Relaxed point defects in O7V2Tl3Rb (P3m1)

Each is one defect in a periodic cell, named by the atoms that it adds and removes. Nearby atoms may have rearranged, and its site needn't be the most stable one. Unless it was free, the lattice is the bulk crystal's, which may come from another functional.

N in place of one O atom (NO27Rb4Tl12V8, charge +1), loosely relaxed in r2SCAN:
52
Lattice="-5.9625 0 7.816 -5.9625 0 -7.816 0 -10.3273 0" pbc="T T T"
Tl -6.16 -6.803 -7.037
V -6.027 -10.146 -6.078
O -5.491 -8.644 -5.546
O -4.562 -5.676 -5.499
O -4.96 -0.999 -5.5
O -7.678 -0.055 -5.544
Tl -5.846 -3.479 -4.5
Rb -8.915 -1.872 -3.31
Rb -5.922 -6.849 -3.169
Rb -2.983 -1.666 -3.15
O -7.409 -9.41 -2.513
O -4.603 -9.577 -2.392
O -9.078 -6.849 -2.373
O -3.029 -6.773 -2.4
O -7.539 -4.482 -2.332
O -6.102 -1.567 -2.25
O -4.359 -4.307 -2.237
V -6.048 -10.257 -1.844
V -8.981 -5.218 -1.835
V -3.004 -5.206 -1.724
Tl -2.959 -8.638 -0.705
Tl -8.957 -8.599 -0.638
Tl -6.026 -3.48 -0.624
O -11.812 -10.145 -0.071
O -6.047 -10.115 -0.036
O -9.013 -5.203 -0.039
O -3.105 -5.455 0.051
Tl -5.974 -6.928 0.747
Tl -2.761 -1.926 0.723
Tl -8.955 -1.567 0.791
V -5.768 -0.008 1.736
V -9.006 -5.142 1.758
V -3.086 -5.422 1.871
O -4.715 -1.293 2.045
O -7.766 -6.172 2.31
O -2.401 -3.9 2.283
O -8.746 -3.535 2.273
O -5.104 -8.845 2.369
O -4.7 -5.536 2.365
O -7.284 -0.401 2.373
N -2.115 -6.809 2.46
Tl -8.938 -8.515 3.28
Tl -6.11 -3.407 3.271
Tl -2.95 -8.531 3.484
Rb -6.032 -6.802 4.625
O -4.374 -9.547 5.238
O -7.201 -9.455 5.405
O -4.348 -4.326 5.427
O -5.923 -1.56 5.514
O -7.533 -4.398 5.661
V -5.818 -10.256 5.931
Tl -5.856 -3.454 7.185

N in place of one O atom (NO27Rb4Tl12V8, atomic moments summing to 0.7 μB), loosely relaxed in r2SCAN:
52
Lattice="-5.9625 0 7.816 -5.9625 0 -7.816 0 -10.3273 0" pbc="T T T"
Tl -5.962 -6.856 -7.064
V -5.953 -0.001 -5.977
O -7.558 -5.953 -5.461
O -4.345 -5.97 -5.48
O -4.583 -0.882 -5.468
O -7.37 -0.823 -5.496
O -5.937 -8.722 -5.43
Tl -5.96 -3.419 -4.542
Rb -5.956 -6.886 -3.181
Rb -8.948 -1.705 -3.188
Rb -2.978 -1.707 -3.186
O -7.349 -9.524 -2.352
O -8.944 -6.759 -2.358
O -7.551 -4.332 -2.357
O -5.953 -1.624 -2.359
O -4.555 -9.525 -2.335
O -2.968 -6.759 -2.335
O -4.379 -4.345 -2.329
V -8.948 -5.145 -1.831
V -2.974 -5.145 -1.803
V -5.956 -0.012 -1.818
Tl -8.971 -8.633 -0.695
Tl -2.967 -8.618 -0.67
Tl -5.968 -3.436 -0.668
N -11.874 -10.21 -0.022
O -8.963 -5.139 -0.03
O -2.96 -5.149 -0.003
O -5.963 -0.031 -0.023
Tl -5.94 -6.851 0.706
Tl -8.952 -1.687 0.717
Tl -2.975 -1.687 0.715
V -5.96 -10.319 1.78
V -8.935 -5.143 1.773
V -2.978 -5.136 1.801
O -5.96 -8.699 2.299
O -7.519 -5.929 2.297
O -4.392 -5.918 2.334
O -8.937 -3.538 2.316
O -2.962 -3.525 2.329
O -7.35 -0.79 2.338
O -4.568 -0.786 2.337
Tl -8.901 -8.553 3.284
Tl -3.007 -8.595 3.265
Tl -5.975 -3.454 3.272
Rb -5.955 -6.859 4.617
O -7.37 -9.459 5.416
O -4.557 -9.461 5.37
O -7.543 -4.327 5.472
O -4.39 -4.34 5.453
O -5.961 -1.594 5.564
V -5.956 -10.262 5.947
Tl -5.954 -3.488 7.162

N in place of one O atom (NO27Rb4Tl12V8, charge -1), loosely relaxed in r2SCAN:
52
Lattice="-5.9625 0 7.816 -5.9625 0 -7.816 0 -10.3273 0" pbc="T T T"
Tl -5.962 -6.871 -7.099
V -5.969 -10.322 -6.037
O -5.993 -8.707 -5.512
O -7.542 -5.939 -5.482
O -4.389 -5.911 -5.493
O -7.363 -0.812 -5.481
O -4.573 -0.804 -5.466
Tl -5.949 -3.408 -4.549
Rb -5.93 -6.922 -3.224
Rb -8.963 -1.717 -3.181
Rb -2.973 -1.738 -3.17
O -7.368 -9.54 -2.364
O -4.588 -9.541 -2.353
O -7.532 -4.353 -2.36
O -4.388 -4.352 -2.35
O -5.972 -1.647 -2.351
O -8.921 -6.782 -2.34
O -2.999 -6.774 -2.321
V -8.926 -5.166 -1.819
V -2.991 -5.162 -1.805
V -5.976 -0.024 -1.824
Tl -9.012 -8.67 -0.703
Tl -2.842 -8.718 -0.713
Tl -5.965 -3.464 -0.668
O -8.927 -5.148 -0.022
O -2.991 -5.133 -0.005
O -11.914 -0.025 -0.001
O -5.981 -0.032 -0.024
Tl -5.952 -6.849 0.701
Tl -8.981 -1.675 0.721
Tl -2.962 -1.695 0.716
V -5.963 -10.323 1.773
V -8.941 -5.14 1.785
V -2.98 -5.144 1.798
O -5.961 -8.704 2.291
O -4.368 -5.961 2.341
O -7.552 -5.946 2.335
O -8.932 -3.522 2.314
O -2.983 -3.532 2.335
O -7.358 -0.794 2.329
O -4.57 -0.796 2.325
Tl -3.045 -8.638 3.299
Tl -5.98 -3.375 3.331
Tl -8.784 -8.707 3.381
Rb -5.945 -6.881 4.635
N -7.36 -9.529 5.431
O -4.539 -9.492 5.413
O -5.983 -1.676 5.428
O -7.551 -4.366 5.464
O -4.364 -4.364 5.459
V -5.974 -0.005 5.964
Tl -5.957 -3.391 7.11

N in place of one O atom (NO27Rb4Tl12V8, charge +3), loosely relaxed in r2SCAN:
52
Lattice="-5.9625 0 7.816 -5.9625 0 -7.816 0 -10.3273 0" pbc="T T T"
Tl -5.768 -6.819 -7.175
V -5.788 -10.284 -6.06
O -5.617 -8.644 -5.64
O -4.48 -0.861 -5.464
O -4.514 -5.763 -5.401
O -7.259 -0.572 -5.448
Tl -5.735 -3.306 -4.584
Rb -5.99 -6.943 -3.224
Rb -8.848 -1.885 -3.188
Rb -2.965 -1.582 -3.152
O -4.322 -4.301 -2.534
O -2.967 -6.746 -2.42
O -7.377 -9.669 -2.333
O -4.595 -9.53 -2.317
O -8.864 -6.827 -2.283
O -5.861 -1.72 -2.152
O -7.414 -4.418 -2.136
V -2.93 -5.105 -2.022
V -8.876 -5.222 -1.723
V -5.944 -0.053 -1.742
Tl -8.954 -8.741 -0.735
Tl -3.005 -8.513 -0.717
Tl -5.814 -3.547 -0.699
O -3.01 -4.999 -0.155
O -5.944 -10.254 0.05
O -11.773 -0.137 -0.041
O -9.035 -5.261 0.072
Tl -2.734 -1.255 0.547
Tl -6.385 -7.174 0.664
Tl -8.806 -1.721 0.73
V -3.712 -4.577 1.346
V -5.85 -0.034 1.847
V -8.979 -5.16 1.867
O -2.936 -3.371 2.096
O -4.342 -0.666 2.312
O -6.016 -8.768 2.418
O -7.679 -6.117 2.403
O -8.77 -3.547 2.378
O -7.109 -1.047 2.404
O -4.569 -5.894 2.514
N -3.323 -6.041 2.554
Tl -8.941 -8.603 3.264
Tl -6.179 -3.295 3.305
Tl -2.935 -8.931 3.359
Rb -5.987 -6.981 4.732
O -7.478 -4.335 5.279
O -4.507 -9.574 5.41
O -5.97 -1.66 5.377
O -4.252 -4.406 5.452
O -7.303 -9.524 5.569
V -5.905 -0.058 5.978
Tl -5.861 -3.439 7.087

N in place of one O atom (NO27Rb4Tl12V8, charge +2, atomic moments summing to 0.7 μB), loosely relaxed in r2SCAN:
52
Lattice="-5.9625 0 7.816 -5.9625 0 -7.816 0 -10.3273 0" pbc="T T T"
Tl -6.003 -6.84 -7.151
V -6.058 -10.115 -6.043
O -5.508 -8.614 -5.53
O -4.565 -5.678 -5.534
O -4.984 -0.959 -5.476
O -7.707 -0.032 -5.476
Tl -5.792 -3.438 -4.475
Rb -8.929 -1.898 -3.275
Rb -5.892 -6.846 -3.214
Rb -2.977 -1.634 -3.157
O -7.431 -9.405 -2.511
O -9.009 -6.878 -2.486
O -4.61 -9.541 -2.373
O -3.016 -6.761 -2.381
O -7.526 -4.476 -2.342
O -4.351 -4.297 -2.24
O -6.079 -1.543 -2.228
V -8.953 -5.256 -1.886
V -6.051 -10.234 -1.832
V -2.988 -5.185 -1.747
Tl -2.96 -8.619 -0.689
Tl -8.947 -8.561 -0.612
Tl -6.039 -3.461 -0.614
O -9.007 -5.296 -0.084
O -11.864 -10.106 -0.043
O -6.043 -10.086 -0.022
O -3.054 -5.411 0.062
Tl -6.047 -6.932 0.719
Tl -2.73 -1.87 0.756
Tl -8.964 -1.513 0.801
V -9.013 -5.139 1.717
V -3.133 -5.436 1.838
V -5.742 -0.002 1.752
O -4.691 -1.298 2.032
O -8.774 -3.52 2.202
O -7.768 -6.138 2.306
O -4.743 -5.516 2.293
O -5.049 -8.858 2.408
N -2.211 -7.008 2.37
O -2.426 -4.044 2.44
O -7.241 -0.393 2.415
Tl -8.932 -8.53 3.282
Tl -6.155 -3.385 3.283
Tl -3.003 -8.684 3.597
Rb -6.025 -6.804 4.575
O -4.383 -9.536 5.276
O -7.223 -9.442 5.418
O -4.331 -4.369 5.403
O -7.53 -4.375 5.621
O -5.942 -1.538 5.551
V -5.846 -10.238 5.961
Tl -5.828 -3.467 7.171
